Relaxed structures from a DFT study of C at the Σ9 (221)[1-10] symmetric tilt grain boundary in fcc Rh

They can include metastable forms and reference structures, such as a clean host or a free molecule. Learned potentials proposed many of the starting structures, and made any amorphous part.

A bicrystal and its third vector (CRh152), relaxed in r2SCAN:
153
Lattice="5.3749 8.0623 0.0083 -5.3749 8.0623 0.0083 0 0.0254 24.6532" pbc="T T T"
Rh 0.671 2.042 0.544
Rh -2.018 10.104 0.546
Rh 0.671 10.103 0.548
Rh 3.359 10.104 0.546
Rh -0.673 4.204 1.09
Rh 2.015 4.204 1.098
Rh -0.672 12.266 1.099
Rh 2.014 12.266 1.099
Rh -2.017 6.541 1.676
Rh 0.671 6.541 1.684
Rh 3.358 6.541 1.676
Rh 0.671 14.603 1.682
Rh -3.361 8.725 2.379
Rh -0.673 8.724 2.372
Rh 2.014 8.724 2.372
Rh 4.702 8.725 2.37
Rh 0.671 2.914 3.012
Rh -2.016 10.976 3.013
Rh 0.671 10.975 3.014
Rh 3.358 10.976 3.013
Rh -3.36 5.16 3.597
Rh -0.673 5.163 3.596
Rh 2.015 5.163 3.605
Rh -0.673 13.223 3.605
Rh -4.704 7.377 4.239
Rh -2.016 7.382 4.24
Rh 0.671 7.385 4.25
Rh 3.358 7.382 4.24
Rh -0.673 1.561 4.887
Rh -3.36 9.623 4.904
Rh -0.673 9.628 4.908
Rh 2.015 9.628 4.908
Rh -2.018 3.827 5.51
Rh 0.671 3.826 5.511
Rh -2.016 11.889 5.519
Rh 0.671 11.888 5.518
Rh -3.36 6.037 6.148
Rh -0.675 6.045 6.143
Rh 2.016 6.045 6.152
Rh -0.673 14.099 6.157
Rh -4.704 8.256 6.786
Rh -2.02 8.268 6.779
Rh 0.671 8.269 6.785
Rh 3.362 8.268 6.779
Rh -0.664 2.456 7.378
Rh -3.37 10.518 7.394
Rh -0.674 10.527 7.399
Rh 2.016 10.527 7.399
Rh 0.671 4.704 8.021
Rh -2.011 4.698 8.06
Rh -2.022 12.761 8.068
Rh 0.671 12.757 8.064
Rh -3.359 6.917 8.677
Rh -0.679 6.932 8.672
Rh 2.021 6.932 8.68
Rh -0.674 14.979 8.686
Rh 0.671 1.081 9.263
Rh -2.02 9.19 9.293
Rh 0.671 9.181 9.288
Rh 3.362 9.19 9.293
Rh -0.711 3.355 9.952
Rh 2.053 3.355 9.96
Rh -0.665 11.427 9.959
Rh 2.007 11.427 9.959
Rh -2.045 5.566 10.638
Rh 0.671 5.628 10.618
Rh 3.386 5.567 10.638
Rh 0.671 13.602 10.657
Rh -3.343 7.863 11.156
Rh -0.67 7.893 11.173
Rh 2.012 7.893 11.181
Rh 4.685 7.863 11.156
C 0.671 3.801 11.367
Rh 0.671 1.865 11.848
Rh -1.997 10.022 11.807
Rh 3.339 10.022 11.807
Rh 0.671 10.051 11.79
Rh -3.367 6.069 12.882
Rh -0.7 6.108 12.889
Rh 2.042 6.108 12.897
Rh -0.667 14.132 12.891
Rh -2.027 3.9 13.432
Rh 0.671 3.917 13.387
Rh -2.006 11.963 13.44
Rh 0.671 11.959 13.432
Rh -0.667 9.645 14.048
Rh 2.009 9.645 14.048
Rh -0.685 1.586 14.055
Rh -3.348 9.648 14.072
Rh 0.671 7.449 14.718
Rh -4.704 7.454 14.706
Rh -2.019 7.452 14.707
Rh 3.361 7.452 14.707
Rh -0.671 5.201 15.346
Rh -3.361 5.2 15.352
Rh 2.012 5.201 15.354
Rh -0.672 13.262 15.36
Rh 0.671 2.958 15.965
Rh -2.019 11.022 15.961
Rh 0.671 11.019 15.96
Rh 3.36 11.022 15.961
Rh -3.36 8.793 16.606
Rh -0.674 8.792 16.6
Rh 2.016 8.792 16.6
Rh 4.702 8.793 16.598
Rh -2.017 6.548 17.247
Rh 0.671 6.544 17.25
Rh 3.359 6.548 17.247
Rh 0.671 14.61 17.251
Rh -0.672 4.287 17.861
Rh 2.014 4.287 17.87
Rh -0.673 12.351 17.872
Rh 2.015 12.351 17.872
Rh 0.671 2.067 18.518
Rh -2.018 10.132 18.502
Rh 0.671 10.131 18.501
Rh 3.36 10.132 18.502
Rh -3.359 7.911 19.125
Rh -0.673 7.913 19.125
Rh 2.014 7.913 19.133
Rh 4.701 7.911 19.125
Rh -2.017 5.653 19.74
Rh 0.671 5.652 19.745
Rh 3.358 5.653 19.74
Rh 0.671 13.716 19.747
Rh -0.674 3.412 20.398
Rh 2.015 3.412 20.407
Rh -0.672 11.473 20.406
Rh 2.014 11.473 20.406
Rh 0.671 1.187 21.042
Rh 0.671 9.25 21.045
Rh -2.016 9.25 21.046
Rh 3.358 9.25 21.046
Rh -3.36 6.998 21.632
Rh -0.673 6.999 21.629
Rh 2.015 6.999 21.638
Rh -0.673 15.061 21.64
Rh -2.017 4.749 22.277
Rh 0.671 4.751 22.286
Rh -2.017 12.812 22.286
Rh 0.671 12.811 22.285
Rh -0.673 2.566 22.962
Rh -3.36 10.628 22.979
Rh -0.673 10.629 22.973
Rh 2.015 10.629 22.973
Rh -2.016 8.29 23.547
Rh 0.671 8.289 23.549
Rh 3.357 8.29 23.546
Rh -4.704 8.29 23.553
Rh -3.361 6.13 24.099
Rh -0.673 6.13 24.099
Rh 2.015 6.13 24.108
Rh -0.673 14.192 24.107
